Relaxed point defects in Bi2SO6 (C2/c)

Each is one defect in a periodic cell, named by the atoms that it adds and removes. Nearby atoms may have rearranged, and its site needn't be the most stable one. Unless it was free, the lattice is the bulk crystal's, which may come from another functional.

As in place of one S atom (AsBi20O60S9, charge -1), loosely relaxed in r2SCAN:
90
Lattice="-7.1134 6.3441 -0.0116 -4.7527 -6.3441 -7.8548 -2.3607 -8.4588 7.8432" pbc="T T T"
O -5.114 -5.394 -7.225
O -8.732 -1.987 -6.926
O -6.76 -3.467 -6.21
As -5.363 -4.373 -5.896
O -11.267 -1.511 -5.627
O -9.181 -4.133 -4.884
O -9.247 0.145 -4.937
O -12.688 -3.206 -4.719
Bi -8.129 -2.175 -4.654
Bi -8.063 -6.38 -4.572
O -5.611 -5.394 -4.567
Bi -3.806 -6.276 -3.313
Bi -3.713 -2.081 -3.313
Bi -10.847 -4.205 -3.244
O -6.279 -3.141 -3.168
O -6.301 -7.432 -3.135
O -6.283 1.073 -3.149
O -9.784 -6.464 -2.969
O -9.816 -2.255 -2.956
O -9.832 2.022 -2.983
O -7.711 3.594 -2.265
O -7.741 -9.092 -2.198
O -7.708 -4.832 -2.249
O -7.721 -0.599 -2.221
S -6.542 -12.465 -1.958
S -6.516 -4.003 -1.989
S -6.516 0.212 -1.97
S -6.537 -8.28 -1.947
O -5.339 -9.097 -1.689
O -12.455 -6.937 -1.711
O -5.317 -4.818 -1.715
O -5.315 -0.606 -1.716
O -10.377 -8.547 -0.977
O -10.329 -4.334 -0.975
O -3.25 -2.261 -0.97
O -10.36 -0.087 -0.938
O -6.795 -11.611 -0.779
O -6.766 -7.4 -0.783
O -6.759 -3.139 -0.815
O -6.743 1.076 -0.791
Bi -9.308 -6.305 -0.67
Bi -2.195 -4.224 -0.682
Bi -9.314 -2.069 -0.688
Bi -9.355 -10.545 -0.617
Bi -2.13 0.07 -0.648
Bi -12.125 -8.466 0.602
Bi -4.924 -6.377 0.641
Bi -4.898 -2.144 0.637
Bi -12.065 -4.285 0.691
Bi -4.913 2.05 0.658
O -7.488 -9.527 0.777
O -7.465 -5.291 0.755
O -7.448 -1.074 0.776
O -7.446 3.143 0.784
O -10.976 -6.23 0.937
O -3.876 -8.337 0.972
O -3.865 -4.129 0.957
O -3.828 0.098 0.969
O -8.925 -7.853 1.701
O -8.887 -3.604 1.68
O -1.796 -1.54 1.704
O -8.88 0.608 1.702
S -7.699 -4.436 1.939
S -7.677 -0.208 1.949
S -7.721 -8.667 1.956
S -7.701 3.998 1.959
O -6.522 -7.849 2.208
O -6.493 -3.63 2.205
O -6.476 0.614 2.193
O -6.325 -11.929 2.26
O -4.418 -6.226 2.947
O -11.456 -4.097 2.952
O -4.39 -2.028 2.971
O -7.955 -9.526 3.134
O -7.948 -5.307 3.105
O -7.898 -1.057 3.138
Bi -10.506 -6.394 3.25
Bi -3.368 -4.253 3.28
Bi -10.447 -2.119 3.251
Bi -6.098 -6.324 4.566
Bi -6.083 -2.083 4.577
O -1.551 -5.259 4.724
O -8.63 -3.171 4.68
O -5.037 -8.54 4.819
O -5.058 -4.338 4.866
O -2.981 -6.948 5.619
S -8.872 -4.05 5.841
O -7.674 -4.868 6.1
O -5.586 -6.444 6.867
O -9.12 -3.203 7.025

As in place of one S atom (AsBi20O60S9, charge +1), loosely relaxed in r2SCAN:
90
Lattice="-7.1134 6.3441 -0.0116 -4.7527 -6.3441 -7.8548 -2.3607 -8.4588 7.8432" pbc="T T T"
O -8.724 -1.942 -6.924
O -5.203 -5.612 -6.622
O -6.803 -3.382 -6.282
As -5.369 -4.024 -5.81
O -11.271 -1.575 -5.581
O -5.558 -5.639 -5.102
O -9.237 -4.083 -4.905
O -9.165 0.116 -4.893
O -12.708 -3.279 -4.707
Bi -8.206 -6.409 -4.597
Bi -8.213 -2.09 -4.64
O -6.159 -3.463 -3.473
Bi -10.891 -4.174 -3.27
Bi -3.667 -2.044 -3.267
O -6.31 -7.404 -3.167
Bi -10.782 0.001 -3.212
O -6.271 1.097 -3.161
O -9.841 -6.445 -3
O -9.849 -2.177 -2.96
O -6.37 -11.524 -2.888
O -9.765 2.014 -2.938
O -7.702 -4.887 -2.322
O -7.704 -0.607 -2.275
O -7.756 -9.054 -2.213
O -7.731 3.652 -2.194
S -6.468 -4.106 -2.147
S -6.546 -8.239 -1.969
S -6.514 0.215 -1.997
S -6.567 -12.541 -1.846
O -5.311 -4.926 -1.758
O -5.349 -9.061 -1.698
O -12.44 -6.982 -1.699
O -5.308 -0.588 -1.737
O -6.68 -3.065 -1.134
O -10.381 -8.518 -0.967
O -10.291 -4.285 -0.973
O -10.305 -0.098 -0.977
O -3.213 -2.17 -0.945
O -6.775 -7.365 -0.8
O -6.78 1.062 -0.81
Bi -9.351 -10.482 -0.707
Bi -9.27 -6.281 -0.667
Bi -9.247 -2.074 -0.671
Bi -2.274 0.011 -0.68
Bi -2.154 -4.178 -0.64
O -6.851 -11.895 -0.53
Bi -12.034 -8.439 0.629
Bi -4.941 -2.161 0.626
Bi -4.985 2.08 0.638
Bi -4.909 -6.376 0.657
O -7.447 -5.2 0.706
Bi -11.929 -4.178 0.667
O -7.457 -9.559 0.762
O -7.436 -1.093 0.813
O -7.424 3.108 0.795
O -3.937 0.064 0.936
O -3.821 -8.332 0.953
O -10.911 -6.174 0.956
O -3.885 -4.134 0.952
O -8.886 -7.86 1.677
O -8.894 -3.557 1.681
O -1.811 -1.616 1.721
O -8.896 0.608 1.67
S -7.691 -8.687 1.936
S -7.706 -4.397 1.923
S -7.691 -0.188 1.955
S -7.705 3.951 1.985
O -6.487 -7.874 2.194
O -6.507 -3.595 2.226
O -6.493 0.635 2.195
O -6.244 -11.874 2.367
O -4.46 -2.018 2.933
O -4.424 -6.22 2.956
O -11.427 -4.053 2.983
O -7.934 -9.553 3.114
O -7.966 -5.303 3.06
O -7.935 -0.997 3.174
Bi -10.448 -6.362 3.261
Bi -3.391 -4.241 3.271
Bi -10.418 -2.081 3.28
Bi -6.128 -6.295 4.564
Bi -6.159 -2.058 4.565
O -8.644 -3.145 4.713
O -5.038 -8.53 4.897
O -5.088 -4.313 4.864
O -2.973 -7.032 5.646
S -8.883 -3.999 5.898
O -7.689 -4.83 6.141
O -5.639 -6.451 6.852
O -9.106 -3.138 7.08
